Relaxed structures: P63/mmc Mg(10-11) on C2/c LuNbO4(110)

3 cells of Mg(10-11) on 2 of LuNbO4(110), with [11-2-3] along [1-10]; the film is strained by +5.0% and +2.2% in the plane and −3.1% along its normal. The learned potential PET-MAD placed the film on the substrate, for up to three pairs of terminations. DFT then relaxed up to 6 Å on each side of the interface, with the rest of the substrate held and the rest of the film rigid, and the same atoms of each slab alone.

The interface (Lu16Mg30Nb16O64), relaxed in r2SCAN+rVV10:
126
Lattice="-2.3364 5.9421 0 -7.7014 -5.9421 0 0 0 43.2" pbc="T T F"
O -6.179 -0.088 6.923
O -1.161 -0.088 6.923
O -6.718 -3.754 7.541
Lu -7.576 -1.725 7.456
Lu -2.557 -1.725 7.456
O -4.036 2.189 7.541
O -6.474 2.716 7.859
O -1.455 2.716 7.859
Nb -7.928 -5.079 8.188
Nb -5.246 0.863 8.188
O -8.918 -0.456 8.542
O -3.899 -0.456 8.542
O -6.52 -1.672 9.214
O -3.837 4.271 9.214
Nb -5.32 -3.134 9.345
Nb -2.637 2.808 9.345
O -6.373 0.99 9.784
O -1.354 0.99 9.784
O -6.509 -4.338 10.234
O -3.826 1.604 10.234
O -4.173 -2.398 10.612
Lu -7.922 -0.463 10.628
Lu -2.903 -0.463 10.628
O -1.491 3.544 10.612
Lu -8.068 -3.948 11.807
O -6.819 -2.035 11.823
Lu -5.386 1.994 11.807
O -4.136 3.907 11.823
O -9.453 -0.109 12.241
O -4.435 -0.109 12.241
O -6.944 0.505 12.537
O -1.925 0.505 12.537
Nb -5.581 -1.422 13.042
Nb -2.899 4.52 13.042
O -4.37 -2.797 13.344
O -1.688 3.146 13.344
O -6.966 -3.868 13.761
O -4.283 2.074 13.761
Nb -8.091 0.7 14.063
Nb -3.072 0.7 14.063
O -6.728 -1.228 14.568
O -1.71 -1.228 14.568
O -9.238 -0.614 14.864
O -4.219 -0.614 14.864
Lu -8.264 -2.716 15.278
O -6.88 1.321 15.325
O -1.861 1.321 15.325
Lu -5.581 3.226 15.278
O -7.139 -4.277 16.422
O -4.456 1.666 16.422
Lu -5.755 -0.239 16.469
Lu -0.736 -0.239 16.469
O -4.781 -2.341 16.883
O -2.098 3.601 16.883
O -7.29 -1.727 17.178
O -2.271 -1.727 17.178
Nb -5.928 -3.655 17.684
Nb -3.245 2.288 17.684
O -7.053 0.913 17.986
O -2.034 0.913 17.986
O -9.648 -0.159 18.402
O -4.629 -0.159 18.402
Nb -8.437 -1.533 18.704
Nb -3.418 -1.533 18.704
O -7.074 -3.46 19.21
O -4.392 2.482 19.21
O -4.562 -2.847 19.515
O -1.879 3.097 19.509
Lu -5.929 0.989 19.91
Lu -0.908 0.992 19.905
O -7.229 -0.901 19.956
O -2.211 -0.898 19.954
Lu -6.102 -2.466 21.105
O -4.86 -0.578 21.106
Lu -3.421 3.475 21.104
O -2.182 5.362 21.108
O -7.417 1.386 21.547
O -2.405 1.411 21.515
O -7.582 -3.98 21.836
O -4.913 1.978 21.828
Nb -8.677 0.133 22.341
Nb -3.635 0.148 22.322
O -7.533 -1.36 22.565
O -2.495 -1.344 22.555
O -5.107 -2.469 23.186
O -2.424 3.476 23.196
Nb -6.141 2.091 23.326
Nb -1.108 2.113 23.334
O -4.909 0.302 23.818
O -7.579 -5.657 23.863
O -2.388 0.832 24.106
O -7.399 0.816 24.162
Lu -6.397 -1.239 24.356
Lu -3.73 4.71 24.356
O -7.723 -3.118 24.804
O -5.068 2.844 24.781
Mg -6.558 -4.854 25.535
Mg -3.92 1.138 25.505
Mg -3.582 -2.31 26.55
Mg -8.449 -2.647 26.729
Mg -1.511 0.06 27.216
Mg -5.984 -0.532 27.37
Mg -3.268 3.347 28.508
Mg -8.674 -0.132 28.729
Mg -5.895 1.894 29.011
Mg -6.393 -2.795 29.253
Mg -3.687 -0.731 29.358
Mg -1.207 1.409 29.622
Mg -8.808 -2.121 31.298
Mg -6.241 -0.141 31.298
Mg -3.674 1.84 31.298
Mg -6.851 -4.786 31.735
Mg -4.284 -2.805 31.735
Mg -1.717 -0.824 31.735
Mg -6.703 -2.233 33.617
Mg -4.136 -0.253 33.617
Mg -1.569 1.728 33.617
Mg -9.646 -0.934 34.097
Mg -7.079 1.046 34.097
Mg -4.512 3.027 34.097
Mg -7.163 -4.295 36.004
Mg -4.596 -2.314 36.004
Mg -2.029 -0.334 36.004
Mg -7.531 -1.088 36.388
Mg -4.964 0.893 36.388
Mg -2.397 2.874 36.388

The strained slab of P63/mmc Mg(10-11) alone (Mg30), relaxed in r2SCAN+rVV10:
30
Lattice="-2.3364 5.9421 0 -7.7014 -5.9421 0 0 0 23.04" pbc="T T F"
Mg -5.523 -3.782 6.581
Mg -2.956 -1.801 6.581
Mg -0.389 0.18 6.581
Mg -8.44 -2.585 6.958
Mg -5.873 -0.604 6.958
Mg -3.306 1.376 6.958
Mg -8.305 0.013 8.881
Mg -5.738 1.994 8.881
Mg -3.17 3.974 8.881
Mg -6.354 -2.653 9.362
Mg -3.786 -0.672 9.362
Mg -1.219 1.309 9.362
Mg -8.783 -2.081 11.303
Mg -6.216 -0.1 11.303
Mg -3.649 1.88 11.303
Mg -6.826 -4.745 11.739
Mg -4.259 -2.765 11.739
Mg -1.692 -0.784 11.739
Mg -6.678 -2.193 13.621
Mg -4.111 -0.212 13.621
Mg -1.544 1.768 13.621
Mg -9.622 -0.894 14.101
Mg -7.054 1.087 14.101
Mg -4.487 3.067 14.101
Mg -7.139 -4.255 16.009
Mg -4.571 -2.274 16.009
Mg -2.004 -0.293 16.009
Mg -7.506 -1.047 16.393
Mg -4.939 0.933 16.393
Mg -2.372 2.914 16.393
